Relaxed surfaces of Tl5Pd19 (Pmm2)

Miller indices refer to the conventional cell with roughly a = 12.1 Å, b = 4.1 Å, c = 7.9 Å. A slab's termination, or an adsorbate's site, needn't be the most stable one. Unless it was free, the lattice is the bulk crystal's, which may come from another functional.

A (312) slab with OH added as an adsorbate (HOPd76Tl20), relaxed in RPBE with the first 48 atoms held:
98
Lattice="11.6617 0 0 -2.7036 15.0187 0 0 0 21.7797" pbc="T T F"
Tl 8.925 6.478 5.574
Tl 2.806 1.47 5.898
Tl 8.756 11.495 5.927
Tl 5.614 6.533 5.97
Tl 4.434 14.011 5.957
Pd -0.129 1.512 6.142
Pd 5.743 1.531 6.102
Pd 8.619 1.564 6.127
Pd 4.26 4.003 6.147
Pd 10.153 3.976 6.137
Pd 7.245 4.094 6.086
Pd 0.052 6.416 6.058
Pd -1.442 8.976 6.146
Pd 1.502 9.029 6.06
Pd 4.351 9.069 6.135
Pd 5.839 11.505 6.135
Pd -1.434 14.01 6.144
Pd 1.519 13.981 6.126
Pd 7.335 14.044 6.134
Pd 1.394 3.961 6.157
Pd 2.815 6.474 6.156
Pd 7.249 8.944 6.157
Pd 0.028 11.468 6.16
Pd 2.917 11.497 6.156
Tl 0.162 8.093 8.32
Pd 4.283 0.671 8.442
Pd 7.191 0.675 8.448
Pd -0.082 3.217 8.444
Tl 5.769 3.188 8.441
Pd 8.684 3.227 8.412
Pd 7.251 5.74 8.419
Pd 10.195 5.702 8.41
Pd 2.997 8.14 8.386
Pd 4.44 10.727 8.39
Pd 7.29 10.769 8.442
Pd 1.35 0.681 8.456
Tl 10.091 0.684 8.46
Pd 2.836 3.191 8.46
Pd 1.454 5.614 8.467
Pd 4.304 5.649 8.523
Pd 5.763 8.23 8.511
Pd -1.425 10.642 8.494
Pd 1.52 10.645 8.455
Pd 2.995 13.141 8.482
Tl 0.079 13.18 8.455
Pd 5.89 13.174 8.484
Pd 8.808 13.198 8.464
Tl 8.583 8.286 8.59
Tl 3.14 9.849 10.731
Tl 1.395 2.382 10.789
Pd 4.319 2.378 10.791
Pd 7.26 2.355 10.81
Pd 10.13 2.351 10.816
Pd 0.01 4.93 10.78
Pd 2.905 4.909 10.827
Pd 5.787 4.869 10.808
Tl 8.748 4.873 10.765
Pd 4.411 7.335 10.791
Pd 7.251 7.346 10.835
Pd 1.499 7.385 10.769
Pd 10.233 7.426 10.816
Pd 5.966 9.892 10.801
Pd 4.534 12.349 10.785
Pd 7.414 12.408 10.807
Pd -1.392 12.451 10.778
Tl 3.055 14.846 10.794
Pd 0.119 14.881 10.784
Pd 5.956 14.851 10.832
Pd 8.859 14.871 10.811
Pd 8.733 9.928 10.853
Pd 1.563 12.289 10.938
Tl -0.111 9.972 10.999
Pd 2.879 1.545 13.106
Pd 5.781 1.528 13.123
Pd -0.015 1.559 13.126
Pd 7.294 4.048 13.121
Pd 10.24 4.04 13.097
Pd 1.468 4.052 13.125
Pd 8.721 6.498 13.101
Pd 2.978 6.619 13.085
Pd 5.848 6.552 13.107
Pd 7.337 8.977 13.106
Pd 1.587 9.09 13.089
Pd 4.47 9.089 13.124
Pd 8.839 11.656 13.089
Pd -1.322 14.143 13.069
Pd 1.554 14.128 13.105
Pd 7.441 14.12 13.099
Pd -1.471 8.916 13.225
Pd 4.479 13.953 13.156
Tl 4.371 4.063 13.322
Tl 0.049 6.541 13.348
Tl 6.075 11.539 13.302
Pd 0.074 11.702 13.261
Tl 8.693 1.536 13.375
Tl 2.815 11.608 13.798
O -1.462 10.755 14.564
H -1.575 10.915 15.515

A (312) slab with OH added as an adsorbate (HOPd76Tl20), relaxed in RPBE with the first 48 atoms held:
98
Lattice="11.6617 0 0 -2.7036 15.0187 0 0 0 21.7797" pbc="T T F"
Tl 2.823 11.599 5.55
Tl 8.722 1.528 5.919
Tl 0.048 6.568 5.935
Tl 4.386 4.078 5.952
Tl 6.135 11.536 6.016
Pd 0.037 11.647 6.043
Pd -0.002 1.544 6.119
Pd 2.901 1.536 6.13
Pd 5.807 1.526 6.125
Pd 1.486 4.065 6.143
Pd 7.314 4.06 6.131
Pd 8.78 6.55 6.124
Pd 5.877 6.571 6.13
Pd -1.435 9.03 6.059
Pd 7.383 9.008 6.132
Pd 4.507 13.945 6.106
Pd 1.559 14.093 6.143
Pd 10.264 4.041 6.16
Pd 2.977 6.633 6.179
Pd 1.562 9.111 6.181
Pd 4.481 9.12 6.165
Pd 8.939 11.596 6.174
Pd -1.303 14.104 6.157
Pd 7.484 14.072 6.156
Tl -0.092 9.983 8.32
Tl 1.416 2.381 8.45
Pd 5.822 4.887 8.45
Pd 4.44 7.311 8.443
Pd 7.29 7.346 8.387
Pd 8.749 9.927 8.399
Pd 1.561 12.339 8.416
Pd 5.981 14.838 8.428
Pd 0.133 14.895 8.446
Pd 8.876 14.871 8.426
Pd 4.336 2.378 8.454
Pd 7.269 2.367 8.468
Pd 10.177 2.372 8.462
Pd 0.009 4.923 8.498
Pd 2.904 4.914 8.466
Tl 8.755 4.885 8.469
Pd 1.52 7.399 8.5
Pd 10.237 7.436 8.491
Pd 5.983 9.837 8.524
Pd 4.506 12.341 8.455
Pd 7.426 12.424 8.52
Pd -1.385 12.466 8.468
Tl 3.065 14.877 8.455
Tl 3.148 9.789 8.59
Tl 8.607 8.229 10.728
Pd 1.382 0.705 10.821
Pd 4.284 0.681 10.827
Pd 7.219 0.657 10.803
Tl 10.103 0.687 10.779
Pd -0.064 3.236 10.824
Pd 2.854 3.184 10.796
Tl 5.788 3.2 10.808
Pd 8.701 3.233 10.829
Pd 1.479 5.618 10.789
Pd 4.343 5.679 10.768
Pd 5.786 8.175 10.809
Pd 1.488 10.628 10.751
Pd -1.455 10.66 10.77
Pd 4.46 10.714 10.833
Pd 7.309 10.746 10.838
Pd 5.894 13.141 10.843
Tl 0.075 13.195 10.796
Pd 3.015 13.159 10.762
Pd 8.794 13.19 10.818
Pd 7.25 5.733 10.852
Pd 10.179 5.717 10.857
Tl 0.183 8.065 10.927
Pd 3.055 8.149 10.938
Pd 2.84 11.524 13.023
Pd -0.131 1.517 13.111
Pd 5.754 1.547 13.145
Pd 8.631 1.575 13.122
Pd 1.407 3.961 13.101
Pd 4.267 3.997 13.11
Pd 10.16 3.979 13.121
Pd 2.814 6.469 13.121
Pd 7.338 8.88 13.112
Pd -1.408 8.973 13.108
Pd 0.011 11.476 13.081
Pd -1.437 14.023 13.118
Pd 1.499 13.999 13.124
Pd 7.332 14.065 13.135
Pd 7.261 4.086 13.175
Pd 0.055 6.406 13.2
Pd 1.467 9.031 13.189
Pd 4.306 9.088 13.19
Pd 5.781 11.548 13.172
Tl 5.619 6.515 13.315
Tl 8.752 11.504 13.324
Tl 4.412 14.046 13.304
Tl 2.81 1.479 13.391
Tl 8.944 6.468 13.752
O 5.199 10.2 14.808
H 4.453 10.63 15.265

A (312) slab with OH added as an adsorbate (HOPd76Tl20), relaxed in RPBE with the first 48 atoms held:
98
Lattice="11.6617 0 0 -2.7036 15.0187 0 0 0 21.7797" pbc="T T F"
Tl 8.925 6.478 5.574
Tl 2.806 1.47 5.898
Tl 8.756 11.495 5.927
Tl 5.614 6.533 5.97
Tl 4.434 14.011 5.957
Pd -0.129 1.512 6.142
Pd 5.743 1.531 6.102
Pd 8.619 1.564 6.127
Pd 4.26 4.003 6.147
Pd 10.153 3.976 6.137
Pd 7.245 4.094 6.086
Pd 0.052 6.416 6.058
Pd -1.442 8.976 6.146
Pd 1.502 9.029 6.06
Pd 4.351 9.069 6.135
Pd 5.839 11.505 6.135
Pd -1.434 14.01 6.144
Pd 1.519 13.981 6.126
Pd 7.335 14.044 6.134
Pd 1.394 3.961 6.157
Pd 2.815 6.474 6.156
Pd 7.249 8.944 6.157
Pd 0.028 11.468 6.16
Pd 2.917 11.497 6.156
Tl 0.162 8.093 8.32
Pd 4.283 0.671 8.442
Pd 7.191 0.675 8.448
Pd -0.082 3.217 8.444
Tl 5.769 3.188 8.441
Pd 8.684 3.227 8.412
Pd 7.251 5.74 8.419
Pd 10.195 5.702 8.41
Pd 2.997 8.14 8.386
Pd 4.44 10.727 8.39
Pd 7.29 10.769 8.442
Pd 1.35 0.681 8.456
Tl 10.091 0.684 8.46
Pd 2.836 3.191 8.46
Pd 1.454 5.614 8.467
Pd 4.304 5.649 8.523
Pd 5.763 8.23 8.511
Pd -1.425 10.642 8.494
Pd 1.52 10.645 8.455
Pd 2.995 13.141 8.482
Tl 0.079 13.18 8.455
Pd 5.89 13.174 8.484
Pd 8.808 13.198 8.464
Tl 8.583 8.286 8.59
Tl 3.151 9.841 10.739
Pd 7.26 2.346 10.809
Pd 10.129 2.35 10.816
Tl 1.39 2.386 10.791
Pd 4.306 2.375 10.791
Pd 0.02 4.937 10.78
Pd 5.797 4.857 10.796
Tl 8.755 4.877 10.77
Pd 4.428 7.326 10.792
Pd 1.514 7.392 10.776
Pd 7.27 7.353 10.835
Pd 10.244 7.433 10.766
Pd 8.727 9.937 10.848
Pd 4.535 12.335 10.792
Pd 7.387 12.404 10.777
Pd -1.407 12.454 10.776
Tl 3.051 14.841 10.798
Pd 5.95 14.844 10.839
Pd 0.103 14.879 10.789
Pd 8.852 14.867 10.818
Pd 2.909 4.941 10.868
Pd 5.948 9.877 10.859
Pd 1.583 12.302 10.903
Tl -0.104 9.994 10.95
Pd 1.535 9.171 13.045
Pd -0.02 1.539 13.13
Pd 2.864 1.538 13.109
Pd 5.787 1.506 13.119
Pd 1.469 4.046 13.128
Pd 7.34 4.029 13.116
Pd 10.259 4.031 13.096
Pd 5.948 6.493 13.083
Pd 8.796 6.533 13.105
Pd 7.43 8.995 13.129
Pd 8.919 11.586 13.085
Pd -1.337 14.102 13.088
Pd 1.517 14.122 13.106
Pd 7.463 14.067 13.103
Pd 3.03 6.58 13.152
Pd -1.432 9.025 13.198
Pd 4.571 9.035 13.155
Pd 0.003 11.671 13.225
Pd 4.483 13.936 13.162
Tl 4.397 4.029 13.314
Tl 0.054 6.564 13.311
Tl 6.113 11.533 13.337
Tl 8.707 1.508 13.369
Tl 2.767 11.669 13.812
O 3.587 7.979 14.772
H 4.313 7.543 15.256
